Relaxed structures: P63/mmc BN(0001) on P63mc CdSe(0001)A

12 cells of BN(0001) on 4 of CdSe(0001)A, with [01-10] along [11-20]; the film is strained by −0.1% and −0.1% in the plane and +0.4% along its normal. The learned potential PET-MAD placed the film on the substrate, for up to three pairs of terminations. DFT then relaxed up to 6 Å on each side of the interface, with the rest of the substrate held and the rest of the film rigid, and the same atoms of each slab alone.

The strained slab of P63/mmc BN(0001) alone (72 B and 72 N atoms), relaxed in r2SCAN+rVV10:
144
Lattice="8.6569 0 0 -4.3285 7.4971 0 0 0 30.24" pbc="T T F"
N 2.163 1.214 6.801
B 3.606 1.214 6.801
N 6.491 1.214 6.801
B 7.935 1.215 6.801
N -0.001 2.464 6.801
B 1.442 2.464 6.801
N 4.327 2.464 6.801
B 5.771 2.464 6.801
B -0.722 3.714 6.801
N 2.163 3.713 6.801
B 3.606 3.713 6.801
N 6.491 3.714 6.801
N -0.001 4.963 6.801
B 1.442 4.963 6.801
N 4.327 4.963 6.801
B 5.771 4.963 6.801
N -2.166 6.213 6.801
B -0.722 6.213 6.801
N 2.163 6.213 6.801
B 3.606 6.212 6.801
B -2.887 7.462 6.801
N -0.001 7.462 6.801
B 1.442 7.462 6.801
N 4.327 7.462 6.801
B 2.151 1.218 10.134
N 3.594 1.218 10.134
B 6.479 1.218 10.134
N 7.922 1.218 10.134
B -0.013 2.468 10.134
N 1.43 2.467 10.134
B 4.315 2.467 10.134
N 5.758 2.467 10.134
N -0.735 3.717 10.134
B 2.151 3.717 10.134
N 3.594 3.717 10.134
B 6.479 3.717 10.134
B -0.013 4.966 10.134
N 1.43 4.967 10.134
B 4.315 4.966 10.134
N 5.758 4.966 10.134
B -2.178 6.216 10.134
N -0.735 6.216 10.134
B 2.151 6.216 10.134
N 3.594 6.216 10.134
N -2.899 7.465 10.134
B -0.013 7.466 10.134
N 1.429 7.465 10.134
B 4.315 7.466 10.134
N 2.151 1.222 13.499
B 3.594 1.222 13.499
N 6.48 1.222 13.499
B 7.923 1.222 13.499
N -0.013 2.471 13.499
B 1.43 2.471 13.499
N 4.316 2.471 13.499
B 5.758 2.471 13.499
B -0.734 3.721 13.499
N 2.151 3.721 13.499
B 3.594 3.721 13.499
N 6.48 3.721 13.499
N -0.013 4.971 13.499
B 1.43 4.971 13.499
N 4.316 4.971 13.499
B 5.758 4.971 13.499
N -2.177 6.22 13.499
B -0.734 6.22 13.499
N 2.151 6.22 13.499
B 3.594 6.22 13.499
B -2.898 7.47 13.499
N -0.013 7.47 13.499
B 1.43 7.47 13.499
N 4.316 7.47 13.499
B 2.151 1.222 16.746
N 3.594 1.222 16.746
B 6.48 1.222 16.746
N 7.923 1.222 16.746
B -0.013 2.471 16.746
N 1.43 2.471 16.746
B 4.316 2.471 16.746
N 5.758 2.471 16.746
N -0.734 3.721 16.746
B 2.151 3.721 16.746
N 3.594 3.721 16.746
B 6.48 3.721 16.746
B -0.013 4.971 16.746
N 1.43 4.971 16.746
B 4.316 4.971 16.746
N 5.758 4.971 16.746
B -2.177 6.22 16.746
N -0.734 6.22 16.746
B 2.151 6.22 16.746
N 3.594 6.22 16.746
N -2.898 7.47 16.746
B -0.013 7.47 16.746
N 1.43 7.47 16.746
B 4.316 7.47 16.746
N 2.15 1.206 20.117
B 3.593 1.205 20.116
N 6.479 1.206 20.117
B 7.922 1.205 20.116
N -0.014 2.455 20.117
B 1.429 2.455 20.116
N 4.314 2.455 20.117
B 5.757 2.455 20.116
B -0.735 3.704 20.116
N 2.15 3.705 20.117
B 3.593 3.704 20.116
N 6.479 3.705 20.117
N -0.014 4.954 20.117
B 1.429 4.954 20.116
N 4.314 4.954 20.117
B 5.757 4.954 20.116
N -2.178 6.204 20.117
B -0.735 6.203 20.116
N 2.15 6.204 20.117
B 3.593 6.203 20.116
B -2.9 7.453 20.116
N -0.014 7.453 20.117
B 1.429 7.453 20.116
N 4.314 7.453 20.117
B 2.16 1.219 23.439
N 3.603 1.219 23.44
B 6.489 1.219 23.439
N 7.931 1.219 23.44
B -0.004 2.468 23.439
N 1.439 2.469 23.44
B 4.324 2.468 23.439
N 5.767 2.469 23.44
N -0.725 3.718 23.44
B 2.16 3.718 23.439
N 3.603 3.718 23.44
B 6.489 3.718 23.439
B -0.004 4.967 23.439
N 1.439 4.968 23.44
B 4.325 4.967 23.439
N 5.767 4.968 23.44
B -2.168 6.217 23.439
N -0.725 6.217 23.44
B 2.16 6.217 23.439
N 3.603 6.217 23.44
N -2.89 7.467 23.44
B -0.004 7.466 23.439
N 1.439 7.467 23.44
B 4.324 7.466 23.439

The interface (72 B, 28 Cd, 72 N and 28 Se atoms), relaxed in r2SCAN+rVV10:
200
Lattice="8.6569 0 0 -4.3285 7.4971 0 0 0 57.6" pbc="T T F"
Se 2.164 1.189 6.987
Se -0.056 5.033 6.99
Se 4.388 5.036 6.992
Cd 0.44 2.755 8.071
Cd 3.894 2.754 8.066
Cd 2.164 5.75 8.065
Cd -2.161 6.254 8.076
Se -0.002 2.505 10.664
Se 4.327 2.504 10.662
Se -2.165 6.254 10.734
Se 2.164 6.253 10.66
Cd 6.491 1.254 11.548
Cd 2.163 1.253 11.554
Cd -0.002 5.006 11.553
Cd 4.331 5.004 11.553
Se 2.164 1.25 14.203
Se 6.493 1.25 14.203
Se 0 4.998 14.203
Se 4.329 4.998 14.203
Cd 0 2.499 15.075
Cd 4.329 2.499 15.075
Cd -2.164 6.248 15.075
Cd 2.164 6.248 15.075
Se 0 2.499 17.727
Se 4.329 2.499 17.727
Se -2.164 6.248 17.727
Se 2.164 6.248 17.727
Cd 2.164 1.25 18.599
Cd 6.493 1.25 18.599
Cd 0 4.998 18.599
Cd 4.329 4.998 18.599
Se 2.164 1.25 21.252
Se 6.493 1.25 21.252
Se 0 4.998 21.252
Se 4.329 4.998 21.252
Cd 0 2.499 22.123
Cd 4.329 2.499 22.123
Cd -2.164 6.248 22.123
Cd 2.164 6.248 22.123
Se 0 2.499 24.776
Se 4.329 2.499 24.776
Se -2.164 6.248 24.776
Se 2.164 6.248 24.776
Cd 6.513 1.238 25.549
Cd 2.139 1.238 25.555
Cd 4.326 5.025 25.553
Cd -0.002 4.998 25.957
Se 2.161 1.23 28.168
Se 6.526 1.22 28.164
Se 4.333 4.998 28.167
Cd 4.347 2.48 28.309
Se 0.007 4.984 28.797
Cd 0.013 2.24 29.405
Cd -2.361 6.35 29.393
Cd 2.385 6.351 29.41
Se -4.304 7.475 30.91
N 3.828 2.702 33.948
N 1.664 3.951 33.95
N -0.5 5.201 33.943
N 3.828 0.203 33.959
B 5.272 0.203 33.976
B 7.437 1.449 34.036
N 1.664 1.452 34.007
B 3.105 1.452 33.972
N 5.993 1.452 33.982
N -0.5 2.701 33.983
B 0.943 2.7 33.983
B 5.272 2.701 33.964
B -1.221 3.95 33.963
B 3.108 3.954 33.968
N 5.993 3.952 33.959
B 0.944 5.202 33.956
N 3.829 5.202 34.002
B 5.271 5.203 33.998
N -2.664 6.451 34.024
B -1.224 6.451 33.977
N 1.665 6.451 33.977
B 3.109 6.454 34.04
B 0.939 0.203 34.052
N 8.155 0.204 34.13
N 0.946 0.194 37.308
B 3.832 0.194 37.299
N 5.274 0.195 37.299
B 8.16 0.195 37.305
B 1.667 1.444 37.302
N 3.11 1.444 37.298
B 5.996 1.444 37.301
N 7.438 1.444 37.306
B -0.497 2.693 37.301
N 0.946 2.693 37.3
B 3.831 2.694 37.298
N 5.274 2.693 37.297
N -1.219 3.943 37.297
B 1.667 3.943 37.298
N 3.11 3.943 37.298
B 5.996 3.943 37.299
B -0.497 5.192 37.297
N 0.946 5.192 37.297
B 3.831 5.193 37.302
N 5.274 5.192 37.301
B -2.661 6.442 37.302
N -1.218 6.442 37.298
B 1.667 6.442 37.301
N 3.11 6.442 37.307
B 0.942 0.181 40.526
N 3.827 0.181 40.526
B 5.27 0.181 40.526
N 8.156 0.181 40.526
N 1.663 1.431 40.526
B 3.106 1.431 40.526
N 5.991 1.431 40.526
B 7.434 1.431 40.526
N -0.501 2.68 40.526
B 0.942 2.68 40.526
N 3.827 2.68 40.526
B 5.27 2.68 40.526
B -1.223 3.93 40.526
N 1.663 3.93 40.526
B 3.106 3.93 40.526
N 5.991 3.93 40.526
N -0.501 5.179 40.526
B 0.941 5.179 40.526
N 3.827 5.179 40.526
B 5.27 5.179 40.526
N -2.666 6.429 40.526
B -1.223 6.429 40.526
N 1.663 6.429 40.526
B 3.106 6.429 40.526
N 0.942 0.181 43.773
B 3.827 0.181 43.773
N 5.27 0.181 43.773
B 8.156 0.181 43.773
B 1.663 1.431 43.773
N 3.106 1.431 43.773
B 5.991 1.431 43.773
N 7.434 1.431 43.773
B -0.501 2.68 43.773
N 0.942 2.68 43.773
B 3.827 2.68 43.773
N 5.27 2.68 43.773
N -1.223 3.93 43.773
B 1.663 3.93 43.773
N 3.106 3.93 43.773
B 5.991 3.93 43.773
B -0.501 5.179 43.773
N 0.941 5.179 43.773
B 3.827 5.179 43.773
N 5.27 5.179 43.773
B -2.666 6.429 43.773
N -1.223 6.429 43.773
B 1.663 6.429 43.773
N 3.106 6.429 43.773
B 0.94 0.165 47.144
N 3.826 0.165 47.144
B 5.269 0.165 47.144
N 8.155 0.165 47.144
N 1.662 1.414 47.144
B 3.105 1.414 47.144
N 5.99 1.414 47.144
B 7.433 1.414 47.144
N -0.502 2.664 47.144
B 0.94 2.663 47.144
N 3.826 2.664 47.144
B 5.269 2.663 47.144
B -1.224 3.913 47.144
N 1.662 3.913 47.144
B 3.105 3.913 47.144
N 5.99 3.913 47.144
N -0.503 5.163 47.144
B 0.94 5.163 47.144
N 3.826 5.163 47.144
B 5.269 5.163 47.144
N -2.667 6.412 47.144
B -1.224 6.412 47.144
N 1.662 6.412 47.144
B 3.105 6.412 47.144
N 0.95 0.178 50.467
B 3.836 0.178 50.466
N 5.279 0.178 50.467
B 8.165 0.178 50.466
B 1.672 1.427 50.466
N 3.115 1.428 50.467
B 6 1.427 50.466
N 7.443 1.428 50.467
B -0.492 2.677 50.466
N 0.95 2.677 50.467
B 3.836 2.677 50.466
N 5.279 2.677 50.467
N -1.214 3.927 50.467
B 1.672 3.927 50.466
N 3.115 3.927 50.467
B 6 3.927 50.466
B -0.492 5.176 50.466
N 0.95 5.176 50.467
B 3.836 5.176 50.466
N 5.279 5.176 50.467
B -2.657 6.426 50.466
N -1.214 6.426 50.467
B 1.672 6.426 50.466
N 3.115 6.426 50.467
